Relaxed structures from a DFT study of the gas-phase abstraction CuI + CH3 → Cu + CH3I

They can include metastable forms and fragments. Learned potentials proposed many of the starting structures.

A free molecule (1 C, 3 H and 1 I atoms, singlet), relaxed in ωB97X-D3(BJ):
5
pbc="F F F"
C 0.194 0.097 0.01
H 0.887 -0.573 0.53
H 0.536 0.29 -1.012
H 0.078 1.036 0.562
I -1.695 -0.85 -0.09

The reactants' complex (1 C, 1 Cu, 3 H and 1 I atoms, doublet), relaxed in ωB97X-D3(BJ):
6
pbc="F F F"
Cu 0.207 0.869 -0.735
I 0.806 0.725 -3.051
C -0.202 -0.276 0.758
H 0.679 -0.897 0.966
H -1.085 -0.874 0.499
H -0.405 0.453 1.563
